Relaxed crystal structures

CoSi (P21/c), relaxed in r2SCAN:
{"group": "P2_1/c", "cell": {"a": 4.357, "b": 4.369, "c": 13.496, "beta": 100.7}, "sites": [["Co", "4e", 0.2357, 0.1486, 0.9651], ["Co", "4e", 0.9614, 0.6554, 0.8669], ["Co", "4e", 0.4248, 0.3622, 0.7992], ["Si", "4e", 0.7286, 0.3497, 0.9712], ["Si", "4e", 0.4712, 0.8507, 0.8631], ["Si", "4e", 0.935, 0.1639, 0.8022]]}
